Relaxed crystal structures

Nb4SeS (P4mm), relaxed in r2SCAN:
{"group": "P4mm", "cell": {"a": 3.37, "c": 9.824}, "sites": [["S", "1a", 0, 0, 0], ["Nb", "1b", 0.5, 0.5, 0.0917], ["Nb", "1a", 0, 0, 0.2682], ["Nb", "1b", 0.5, 0.5, 0.4231], ["Nb", "1a", 0, 0, 0.5927], ["Se", "1b", 0.5, 0.5, 0.7135]]}

Nb7SeS2 (C2/m), relaxed in r2SCAN:
{"group": "C2/m", "cell": {"a": 23.338, "b": 3.37, "c": 10.469, "beta": 117.13}, "sites": [["Nb", "4i", 0.9762, 0, 0.3091], ["Nb", "4i", 0.8288, 0, 0.2756], ["Nb", "4i", 0.6748, 0, 0.2397], ["Nb", "4i", 0.5248, 0, 0.1677], ["Nb", "4i", 0.3749, 0, 0.1117], ["Nb", "4i", 0.2261, 0, 0.076], ["Nb", "4i", 0.077, 0, 0.0316], ["S", "4i", 0.4216, 0, 0.3961], ["Se", "4i", 0.2712, 0, 0.3775], ["S", "4i", 0.1101, 0, 0.3128]]}

Nb7S3 (C2/m), no spin, relaxed in r2SCAN:
{"group": "C2/m", "cell": {"a": 23.563, "b": 3.349, "c": 9.978, "beta": 117.48}, "sites": [["Nb", "4i", 0.9693, 0, 0.3212], ["Nb", "4i", 0.8314, 0, 0.2997], ["Nb", "4i", 0.6822, 0, 0.2475], ["Nb", "4i", 0.5296, 0, 0.1842], ["Nb", "4i", 0.3744, 0, 0.1217], ["Nb", "4i", 0.2255, 0, 0.0748], ["Nb", "4i", 0.075, 0, 0.0259], ["S", "4i", 0.4252, 0, 0.4364], ["S", "4i", 0.271, 0, 0.3743], ["S", "4i", 0.1192, 0, 0.3202]]}

Nb7SeS (C2/m), relaxed in r2SCAN:
{"group": "C2/m", "cell": {"a": 14.227, "b": 3.36, "c": 16.092, "beta": 121.07}, "sites": [["Nb", "4i", 0.1582, 0, 0.4196], ["Nb", "4i", 0.5627, 0, 0.2484], ["Nb", "4i", 0.2274, 0, 0.2497], ["Nb", "4i", 0.8974, 0, 0.2501], ["Nb", "4i", 0.9644, 0, 0.0814], ["Nb", "4i", 0.6326, 0, 0.0817], ["Nb", "4i", 0.296, 0, 0.0816], ["Se", "4i", 0.7893, 0, 0.3964], ["S", "4i", 0.5084, 0, 0.3828]]}

Nb31Se4S4 (C2/m), relaxed in r2SCAN:
{"group": "C2/m", "cell": {"a": 25.273, "b": 3.349, "c": 17.13, "beta": 92.58}, "sites": [["Nb", "2a", 0, 0, 0], ["Nb", "4i", 0.6455, 0, 0.2259], ["Nb", "4i", 0.5879, 0, 0.0487], ["Nb", "4i", 0.0583, 0, 0.1727], ["Nb", "4i", 0.527, 0, 0.3047], ["Nb", "4i", 0.4707, 0, 0.1272], ["Nb", "4i", 0.9397, 0, 0.2517], ["Nb", "4i", 0.8835, 0, 0.0772], ["Nb", "4i", 0.411, 0, 0.38], ["Nb", "4i", 0.353, 0, 0.2035], ["Nb", "4i", 0.2946, 0, 0.0258], ["Nb", "4i", 0.8215, 0, 0.3279], ["Nb", "4i", 0.7647, 0, 0.1486], ["Nb", "4i", 0.2891, 0, 0.4555], ["Nb", "4i", 0.2366, 0, 0.2748], ["Nb", "4i", 0.1768, 0, 0.0986], ["S", "4i", 0.1025, 0, 0.3139], ["S", "4i", 0.9866, 0, 0.3959], ["Se", "4i", 0.8699, 0, 0.4824], ["Se", "4i", 0.7179, 0, 0.3895]]}

Ta8SeS (C2/m), relaxed in r2SCAN:
{"group": "C2/m", "cell": {"a": 37.932, "b": 3.33, "c": 18.827, "beta": 109.46}, "sites": [["Ta", "4i", 0.1554, 0, 0.221], ["Ta", "4i", 0.103, 0, 0.0409], ["Ta", "4i", 0.5905, 0, 0.1509], ["Ta", "4i", 0.0773, 0, 0.266], ["Ta", "4i", 0.0262, 0, 0.0894], ["Ta", "4i", 0.5137, 0, 0.2012], ["Ta", "4i", 0.4618, 0, 0.0241], ["Ta", "4i", 0, 0, 0.3156], ["Ta", "4i", 0.9499, 0, 0.1383], ["Ta", "4i", 0.4364, 0, 0.2482], ["Ta", "4i", 0.3848, 0, 0.0712], ["Ta", "4i", 0.925, 0, 0.3634], ["Ta", "4i", 0.873, 0, 0.1861], ["Ta", "4i", 0.8207, 0, 0.0062], ["Ta", "4i", 0.3601, 0, 0.2974], ["Ta", "4i", 0.3084, 0, 0.1207], ["Ta", "4i", 0.8501, 0, 0.412], ["Ta", "4i", 0.797, 0, 0.2355], ["Ta", "4i", 0.7438, 0, 0.0573], ["Ta", "4i", 0.2849, 0, 0.3492], ["Ta", "4i", 0.2324, 0, 0.1696], ["Ta", "4i", 0.7722, 0, 0.4641], ["Ta", "4i", 0.7223, 0, 0.2832], ["Ta", "4i", 0.6678, 0, 0.1067], ["S", "4i", 0.6307, 0, 0.2947], ["Se", "4i", 0.5586, 0, 0.3584], ["S", "4i", 0.4791, 0, 0.3961], ["S", "4i", 0.4042, 0, 0.4436], ["Se", "4i", 0.331, 0, 0.5045], ["Se", "4i", 0.2172, 0, 0.3878]]}

Ta27Se8S4 (C2/m), relaxed in r2SCAN:
{"group": "C2/m", "cell": {"a": 24.102, "b": 3.36, "c": 20.014, "beta": 112.54}, "sites": [["Ta", "2a", 0, 0, 0], ["Ta", "4i", 0.1153, 0, 0.1588], ["Ta", "4i", 0.2301, 0, 0.3171], ["Ta", "4i", 0.3469, 0, 0.479], ["Ta", "4i", 0.4663, 0, 0.6392], ["Ta", "4i", 0.5801, 0, 0.7922], ["Ta", "4i", 0.6988, 0, 0.9528], ["Ta", "4i", 0.7418, 0, 0.4394], ["Ta", "4i", 0.8595, 0, 0.5996], ["Ta", "4i", 0.977, 0, 0.7595], ["Ta", "4i", 0.093, 0, 0.9154], ["Ta", "4i", 0.3753, 0, 0.7193], ["Ta", "4i", 0.4894, 0, 0.8788], ["Ta", "4i", 0.6018, 0, 0.0336], ["S", "4i", 0.7002, 0, 0.2149], ["Se", "4i", 0.8232, 0, 0.3661], ["Se", "4i", 0.9406, 0, 0.527], ["S", "4i", 0.0515, 0, 0.6879], ["Se", "4i", 0.173, 0, 0.84], ["Se", "4i", 0.1918, 0, 0.0535]]}

Nb29Se6S4 (C2/m), relaxed in r2SCAN:
{"group": "C2/m", "cell": {"a": 31.599, "b": 3.359, "c": 14.282, "beta": 102.91}, "sites": [["Nb", "2a", 0, 0, 0], ["Nb", "4i", 0.1486, 0, 0.1468], ["Nb", "4i", 0.5742, 0, 0.0683], ["Nb", "4i", 0.0568, 0, 0.2244], ["Nb", "4i", 0.4835, 0, 0.1503], ["Nb", "4i", 0.9645, 0, 0.3037], ["Nb", "4i", 0.9098, 0, 0.0794], ["Nb", "4i", 0.3901, 0, 0.2231], ["Nb", "4i", 0.3334, 0, 0.0017], ["Nb", "4i", 0.873, 0, 0.3738], ["Nb", "4i", 0.817, 0, 0.1494], ["Nb", "4i", 0.2978, 0, 0.2984], ["Nb", "4i", 0.2416, 0, 0.0717], ["Nb", "4i", 0.7788, 0, 0.4507], ["Nb", "4i", 0.7256, 0, 0.2216], ["S", "4i", 0.6187, 0, 0.247], ["Se", "4i", 0.5317, 0, 0.346], ["S", "4i", 0.4355, 0, 0.4055], ["Se", "4i", 0.3456, 0, 0.4937], ["Se", "4i", 0.2174, 0, 0.3598]]}

Nb9Se2S2 (C2/m), relaxed in r2SCAN:
{"group": "C2/m", "cell": {"a": 24.134, "b": 3.373, "c": 19.865, "beta": 111.98}, "sites": [["Nb", "2a", 0, 0, 0], ["Nb", "4i", 0.1162, 0, 0.1589], ["Nb", "4i", 0.2323, 0, 0.3167], ["Nb", "4i", 0.3504, 0, 0.4794], ["Nb", "4i", 0.4663, 0, 0.6348], ["Nb", "4i", 0.5812, 0, 0.7889], ["Nb", "4i", 0.6986, 0, 0.9505], ["Nb", "4i", 0.7425, 0, 0.4396], ["Nb", "4i", 0.8585, 0, 0.5994], ["Nb", "4i", 0.9771, 0, 0.7582], ["Nb", "4i", 0.093, 0, 0.9133], ["Nb", "4i", 0.3755, 0, 0.719], ["Nb", "4i", 0.4899, 0, 0.878], ["Nb", "4i", 0.601, 0, 0.0318], ["S", "4i", 0.6994, 0, 0.2143], ["Se", "4i", 0.8241, 0, 0.3667], ["S", "4i", 0.935, 0, 0.5305], ["S", "4i", 0.0505, 0, 0.6849], ["Se", "4i", 0.1735, 0, 0.8387], ["Se", "4i", 0.1906, 0, 0.051]]}

Nb29Se6S4 (C2/m), relaxed in r2SCAN:
{"group": "C2/m", "cell": {"a": 31.616, "b": 3.362, "c": 15.714, "beta": 117.73}, "sites": [["Nb", "2a", 0, 0, 0], ["Nb", "4i", 0.2345, 0, 0.1497], ["Nb", "4i", 0.3517, 0, 0.2252], ["Nb", "4i", 0.4705, 0, 0.3005], ["Nb", "4i", 0.5852, 0, 0.3736], ["Nb", "4i", 0.7049, 0, 0.4505], ["Nb", "4i", 0.7828, 0, 0.0707], ["Nb", "4i", 0.9002, 0, 0.1485], ["Nb", "4i", 0.0184, 0, 0.2215], ["Nb", "4i", 0.1352, 0, 0.2981], ["Nb", "4i", 0.4499, 0, 0.0767], ["Nb", "4i", 0.5667, 0, 0.1496], ["Nb", "4i", 0.6816, 0, 0.2219], ["Nb", "4i", 0.1157, 0, 0.0717], ["Nb", "4i", 0.6656, 0, -0.0022], ["S", "4i", 0.798, 0, 0.2494], ["Se", "4i", 0.9178, 0, 0.3446], ["S", "4i", 0.0333, 0, 0.4039], ["Se", "4i", 0.1522, 0, 0.4933], ["Se", "4i", 0.236, 0, 0.3597]]}
